Relaxed structures from a DFT study of SiH4 adsorbed on Mo(110) precovered with 7.1 F per nm²

They can include metastable forms and reference structures, such as a clean host or a free molecule. Learned potentials proposed many of the starting structures, and made any amorphous part.

A slab (F8H4Mo64Si), relaxed in rev-vdW-DF2 with the first 32 atoms held:
77
Lattice="10.9074 0 0 -3.6358 10.2836 0 0 0 25" pbc="T T F"
Mo 0 0 6
Mo 2.727 0 6
Mo 5.454 0 6
Mo 8.181 0 6
Mo -0.909 2.571 6
Mo 1.818 2.571 6
Mo 4.545 2.571 6
Mo 7.272 2.571 6
Mo -1.818 5.142 6
Mo 0.909 5.142 6
Mo 3.636 5.142 6
Mo 6.363 5.142 6
Mo -2.727 7.713 6
Mo 0 7.713 6
Mo 2.727 7.713 6
Mo 5.454 7.713 6
Mo 0.909 1.285 8.226
Mo 3.636 1.285 8.226
Mo 6.363 1.285 8.226
Mo 9.089 1.285 8.226
Mo 0 3.856 8.226
Mo 2.727 3.856 8.226
Mo 5.454 3.856 8.226
Mo 8.181 3.856 8.226
Mo -0.909 6.427 8.226
Mo 1.818 6.427 8.226
Mo 4.545 6.427 8.226
Mo 7.272 6.427 8.226
Mo -1.818 8.998 8.226
Mo 0.909 8.998 8.226
Mo 3.636 8.998 8.226
Mo 6.363 8.998 8.226
Mo 2.726 0.01 10.448
Mo 5.468 0.017 10.419
Mo 8.171 0.008 10.437
Mo 10.895 0.001 10.437
Mo 9.078 5.124 10.413
Mo -0.009 7.719 10.41
Mo 1.799 2.576 10.505
Mo 4.533 2.576 10.495
Mo 7.263 2.575 10.522
Mo 9.986 2.574 10.491
Mo 0.888 5.15 10.491
Mo 6.349 5.146 10.502
Mo 3.612 5.159 10.463
Mo 2.719 7.722 10.472
Mo 5.439 7.72 10.481
Mo 8.168 7.704 10.465
Mo 3.64 1.296 12.62
Mo 8.199 3.943 12.643
Mo 7.3 6.437 12.609
Mo -0.958 6.453 12.607
Mo 0.843 9.047 12.593
Mo -1.928 9.097 12.625
Mo 3.512 9.055 12.641
Mo 6.251 9.062 12.625
Mo 6.397 1.188 12.656
Mo 9.15 1.196 12.66
Mo 0.94 1.287 12.669
Mo 2.726 3.915 12.654
Mo -0.157 3.959 12.677
Mo 5.253 3.997 12.692
Mo 4.512 6.45 12.657
Mo 1.794 6.471 12.673
F 7.869 2.157 14.05
F 2.405 2.144 14.122
F 5.161 2.138 14.095
F -0.308 2.196 14.139
F 6.855 4.635 14.136
F 6.099 7.359 14.101
F 1.506 4.751 14.159
F 3.355 7.367 14.182
H -1.214 6.479 14.408
H 0.769 9.295 14.392
Si -0.432 8.031 14.496
H -1.841 9.003 14.49
H -0.28 7.93 15.973

A slab (F8H4Mo64Si), relaxed in rev-vdW-DF2 with the first 32 atoms held:
77
Lattice="10.9074 0 0 -3.6358 10.2836 0 0 0 25" pbc="T T F"
Mo 0 0 6
Mo 2.727 0 6
Mo 5.454 0 6
Mo 8.181 0 6
Mo -0.909 2.571 6
Mo 1.818 2.571 6
Mo 4.545 2.571 6
Mo 7.272 2.571 6
Mo -1.818 5.142 6
Mo 0.909 5.142 6
Mo 3.636 5.142 6
Mo 6.363 5.142 6
Mo -2.727 7.713 6
Mo 0 7.713 6
Mo 2.727 7.713 6
Mo 5.454 7.713 6
Mo 0.909 1.285 8.226
Mo 3.636 1.285 8.226
Mo 6.363 1.285 8.226
Mo 9.089 1.285 8.226
Mo 0 3.856 8.226
Mo 2.727 3.856 8.226
Mo 5.454 3.856 8.226
Mo 8.181 3.856 8.226
Mo -0.909 6.427 8.226
Mo 1.818 6.427 8.226
Mo 4.545 6.427 8.226
Mo 7.272 6.427 8.226
Mo -1.818 8.998 8.226
Mo 0.909 8.998 8.226
Mo 3.636 8.998 8.226
Mo 6.363 8.998 8.226
Mo -0.003 0.005 10.444
Mo 5.461 0.017 10.4
Mo 9.081 5.127 10.395
Mo -0.004 7.712 10.422
Mo 2.722 0.017 10.456
Mo 8.191 0.011 10.494
Mo -0.904 2.584 10.474
Mo 1.799 2.577 10.525
Mo 4.523 2.582 10.465
Mo 7.277 2.568 10.491
Mo 6.364 5.146 10.477
Mo 0.913 5.152 10.514
Mo 3.614 5.162 10.468
Mo 2.719 7.736 10.488
Mo 5.447 7.718 10.496
Mo 8.169 7.701 10.467
Mo 3.717 1.277 12.591
Mo 6.261 1.28 12.604
Mo 8.201 3.85 12.644
Mo 5.311 3.98 12.629
Mo -0.926 6.397 12.635
Mo 7.295 6.41 12.599
Mo 4.518 6.473 12.636
Mo 0.853 9.015 12.603
Mo 3.463 9.003 12.604
Mo -1.941 9.098 12.625
Mo 9.075 1.165 12.656
Mo 0.892 1.32 12.685
Mo -0.188 3.886 12.652
Mo 1.734 6.38 12.739
Mo 6.387 9.026 12.706
Mo 2.86 3.902 12.757
F 7.758 2.108 14.049
F 2.515 2.14 14.098
F 6.879 4.596 14.118
F 6.082 7.313 14.098
F 3.413 7.444 14.163
F 0.022 2.519 14.252
F 2.018 4.984 14.332
H -1.525 6.545 14.332
F 5.696 10.137 14.328
H 0.743 9.206 14.424
Si -0.465 7.989 14.505
H -1.839 9.013 14.484
H -0.367 7.854 15.983

A slab (F8H4Mo64Si), relaxed in rev-vdW-DF2 with the first 32 atoms held:
77
Lattice="10.9074 0 0 -3.6358 10.2836 0 0 0 25" pbc="T T F"
Mo 0 0 6
Mo 2.727 0 6
Mo 5.454 0 6
Mo 8.181 0 6
Mo -0.909 2.571 6
Mo 1.818 2.571 6
Mo 4.545 2.571 6
Mo 7.272 2.571 6
Mo -1.818 5.142 6
Mo 0.909 5.142 6
Mo 3.636 5.142 6
Mo 6.363 5.142 6
Mo -2.727 7.713 6
Mo 0 7.713 6
Mo 2.727 7.713 6
Mo 5.454 7.713 6
Mo 0.909 1.285 8.226
Mo 3.636 1.285 8.226
Mo 6.363 1.285 8.226
Mo 9.089 1.285 8.226
Mo 0 3.856 8.226
Mo 2.727 3.856 8.226
Mo 5.454 3.856 8.226
Mo 8.181 3.856 8.226
Mo -0.909 6.427 8.226
Mo 1.818 6.427 8.226
Mo 4.545 6.427 8.226
Mo 7.272 6.427 8.226
Mo -1.818 8.998 8.226
Mo 0.909 8.998 8.226
Mo 3.636 8.998 8.226
Mo 6.363 8.998 8.226
Mo -0.001 0.006 10.443
Mo 5.462 0.016 10.399
Mo 9.083 5.127 10.392
Mo -0.005 7.713 10.418
Mo 2.723 0.018 10.459
Mo 8.192 0.011 10.497
Mo -0.903 2.585 10.473
Mo 1.801 2.575 10.528
Mo 4.524 2.582 10.467
Mo 7.276 2.569 10.49
Mo 6.361 5.149 10.479
Mo 0.915 5.152 10.517
Mo 3.619 5.16 10.463
Mo 2.722 7.735 10.487
Mo 5.445 7.72 10.502
Mo 8.171 7.702 10.464
Mo 3.722 1.273 12.591
Mo 6.264 1.276 12.607
Mo 8.204 3.846 12.646
Mo 5.311 3.992 12.629
Mo -0.934 6.398 12.633
Mo 7.307 6.405 12.594
Mo 0.867 9.002 12.602
Mo 3.456 9.001 12.623
Mo -1.938 9.098 12.621
Mo 9.078 1.17 12.651
Mo 0.891 1.324 12.691
Mo -0.198 3.879 12.658
Mo 1.741 6.366 12.699
Mo 4.509 6.486 12.657
Mo 6.397 9.033 12.704
Mo 2.865 3.908 12.759
F 7.758 2.111 14.048
F 2.528 2.147 14.096
F 6.884 4.599 14.118
F 6.118 7.322 14.09
F 3.539 7.554 14.219
F 0.056 2.546 14.266
F 2.037 5.013 14.327
F 5.696 10.141 14.323
H -1.47 6.534 14.355
H 0.745 9.218 14.415
Si -0.461 7.992 14.503
H -1.834 9.018 14.481
H -0.352 7.869 15.982

A slab (F8H4Mo64Si), relaxed in rev-vdW-DF2 with the first 32 atoms held:
77
Lattice="10.9074 0 0 -3.6358 10.2836 0 0 0 25" pbc="T T F"
Mo 0 0 6
Mo 2.727 0 6
Mo 5.454 0 6
Mo 8.181 0 6
Mo -0.909 2.571 6
Mo 1.818 2.571 6
Mo 4.545 2.571 6
Mo 7.272 2.571 6
Mo -1.818 5.142 6
Mo 0.909 5.142 6
Mo 3.636 5.142 6
Mo 6.363 5.142 6
Mo -2.727 7.713 6
Mo 0 7.713 6
Mo 2.727 7.713 6
Mo 5.454 7.713 6
Mo 0.909 1.285 8.226
Mo 3.636 1.285 8.226
Mo 6.363 1.285 8.226
Mo 9.089 1.285 8.226
Mo 0 3.856 8.226
Mo 2.727 3.856 8.226
Mo 5.454 3.856 8.226
Mo 8.181 3.856 8.226
Mo -0.909 6.427 8.226
Mo 1.818 6.427 8.226
Mo 4.545 6.427 8.226
Mo 7.272 6.427 8.226
Mo -1.818 8.998 8.226
Mo 0.909 8.998 8.226
Mo 3.636 8.998 8.226
Mo 6.363 8.998 8.226
Mo 7.27 2.544 10.437
Mo 4.57 2.566 10.446
Mo 9.087 5.136 10.422
Mo -2.72 7.716 10.43
Mo 0.018 7.742 10.428
Mo 2.709 0.03 10.514
Mo 5.428 0.016 10.492
Mo 10.001 2.548 10.472
Mo 1.811 2.565 10.46
Mo 0.897 5.149 10.473
Mo 6.381 5.136 10.457
Mo 3.606 5.152 10.45
Mo 2.744 7.704 10.488
Mo 5.452 7.696 10.509
Mo 4.537 10.274 10.467
Mo 7.26 10.276 10.468
Mo 2.79 3.787 12.547
Mo -0.908 6.451 12.54
Mo 9.104 1.354 12.604
Mo 0.019 3.886 12.604
Mo 8.25 3.889 12.649
Mo 5.411 3.957 12.572
Mo 0.961 8.844 12.644
Mo 6.44 8.929 12.628
Mo -1.914 8.992 12.611
Mo 6.438 1.186 12.693
Mo 3.558 1.443 12.738
Mo 4.615 6.277 12.726
Mo 7.243 6.425 12.708
Mo 1.792 6.582 12.728
Mo 3.604 9.184 12.673
Mo 0.906 1.272 12.763
F 6.595 3.075 14.045
H 6.012 6.68 14.035
F 1.514 4.469 14.088
F -0.441 9.276 14.147
F 4.971 1.081 14.223
F 5.002 8.969 14.217
F 10.32 1.22 14.304
H 9.198 3.816 14.264
F 3.232 6.605 14.27
F 2.177 1.466 14.386
H -0.564 6.201 14.358
Si 8.807 5.528 14.544
H 8.85 5.448 16.034

A slab (F8H4Mo64Si), relaxed in rev-vdW-DF2 with the first 32 atoms held:
77
Lattice="10.9074 0 0 -3.6358 10.2836 0 0 0 25" pbc="T T F"
Mo 0 0 6
Mo 2.727 0 6
Mo 5.454 0 6
Mo 8.181 0 6
Mo -0.909 2.571 6
Mo 1.818 2.571 6
Mo 4.545 2.571 6
Mo 7.272 2.571 6
Mo -1.818 5.142 6
Mo 0.909 5.142 6
Mo 3.636 5.142 6
Mo 6.363 5.142 6
Mo -2.727 7.713 6
Mo 0 7.713 6
Mo 2.727 7.713 6
Mo 5.454 7.713 6
Mo 0.909 1.285 8.226
Mo 3.636 1.285 8.226
Mo 6.363 1.285 8.226
Mo 9.089 1.285 8.226
Mo 0 3.856 8.226
Mo 2.727 3.856 8.226
Mo 5.454 3.856 8.226
Mo 8.181 3.856 8.226
Mo -0.909 6.427 8.226
Mo 1.818 6.427 8.226
Mo 4.545 6.427 8.226
Mo 7.272 6.427 8.226
Mo -1.818 8.998 8.226
Mo 0.909 8.998 8.226
Mo 3.636 8.998 8.226
Mo 6.363 8.998 8.226
Mo 0.002 -0.001 10.47
Mo 2.729 0.003 10.47
Mo 5.46 -0.001 10.466
Mo 8.176 0 10.466
Mo 1.82 2.567 10.47
Mo 4.544 2.573 10.466
Mo 7.277 2.571 10.466
Mo 9.991 2.571 10.47
Mo -1.817 5.141 10.463
Mo 0.897 5.14 10.469
Mo 3.628 5.141 10.479
Mo 6.359 5.147 10.462
Mo -2.727 7.718 10.46
Mo 0.022 7.701 10.476
Mo 2.72 7.712 10.475
Mo 5.46 7.71 10.461
Mo 6.327 1.449 12.648
Mo 2.555 3.826 12.636
Mo 5.62 3.88 12.647
Mo 8.136 4.023 12.643
Mo 4.438 6.419 12.591
Mo -0.96 6.588 12.629
Mo 3.674 8.847 12.633
Mo -1.644 9.022 12.647
Mo 6.196 8.986 12.647
Mo 0.88 9.154 12.643
Mo 9.129 1.113 12.662
Mo 0.736 1.268 12.652
Mo 3.816 1.303 12.657
Mo 0.022 3.683 12.651
Mo 1.836 6.252 12.749
Mo 7.439 6.457 12.655
F 1.39 0.016 14.226
F 7.718 1.272 14.233
F 3.201 2.592 14.228
F 9.52 3.822 14.226
F 5.038 5.154 14.227
F 6.836 7.734 14.232
F 2.269 8.932 14.236
F 0.289 6.353 14.262
H 2.683 5.766 14.499
Si 2.966 6.329 15.929
H 4.138 7.236 15.851
H 1.742 7.014 16.408
H 3.262 5.086 16.688

A slab (F8Mo64), relaxed in rev-vdW-DF2 with the first 32 atoms held:
72
Lattice="10.9074 0 0 -3.6358 10.2836 0 0 0 25" pbc="T T F"
Mo 0 0 6
Mo 2.727 0 6
Mo 5.454 0 6
Mo 8.181 0 6
Mo -0.909 2.571 6
Mo 1.818 2.571 6
Mo 4.545 2.571 6
Mo 7.272 2.571 6
Mo -1.818 5.142 6
Mo 0.909 5.142 6
Mo 3.636 5.142 6
Mo 6.363 5.142 6
Mo -2.727 7.713 6
Mo 0 7.713 6
Mo 2.727 7.713 6
Mo 5.454 7.713 6
Mo 0.909 1.285 8.226
Mo 3.636 1.285 8.226
Mo 6.363 1.285 8.226
Mo 9.089 1.285 8.226
Mo 0 3.856 8.226
Mo 2.727 3.856 8.226
Mo 5.454 3.856 8.226
Mo 8.181 3.856 8.226
Mo -0.909 6.427 8.226
Mo 1.818 6.427 8.226
Mo 4.545 6.427 8.226
Mo 7.272 6.427 8.226
Mo -1.818 8.998 8.226
Mo 0.909 8.998 8.226
Mo 3.636 8.998 8.226
Mo 6.363 8.998 8.226
Mo 2.704 0.006 10.441
Mo 5.443 0.001 10.426
Mo 8.165 0.006 10.442
Mo 10.888 0.008 10.432
Mo -1.822 5.151 10.43
Mo -0.004 7.716 10.438
Mo 1.804 2.574 10.512
Mo 4.536 2.569 10.489
Mo 7.263 2.575 10.512
Mo 9.986 2.575 10.501
Mo 0.896 5.145 10.481
Mo 6.352 5.144 10.492
Mo 3.618 5.157 10.452
Mo 2.725 7.716 10.467
Mo 5.442 7.717 10.479
Mo 8.164 7.72 10.458
Mo 3.66 1.266 12.645
Mo 2.753 3.914 12.643
Mo 8.191 3.948 12.643
Mo 4.526 6.436 12.643
Mo 7.342 6.436 12.628
Mo -0.942 6.498 12.584
Mo -1.849 9.05 12.574
Mo 0.802 9.033 12.558
Mo 3.483 9.07 12.622
Mo 6.277 9.078 12.609
Mo 0.946 1.243 12.665
Mo 6.404 1.201 12.661
Mo 9.148 1.198 12.661
Mo -0.171 4.01 12.665
Mo 5.256 3.998 12.685
Mo 1.746 6.507 12.669
F 5.154 2.145 14.099
F -0.303 2.225 14.095
F 2.392 2.154 14.1
F 7.877 2.15 14.064
F 6.834 4.639 14.135
F 1.526 4.787 14.133
F 3.309 7.325 14.142
F 6.085 7.369 14.073
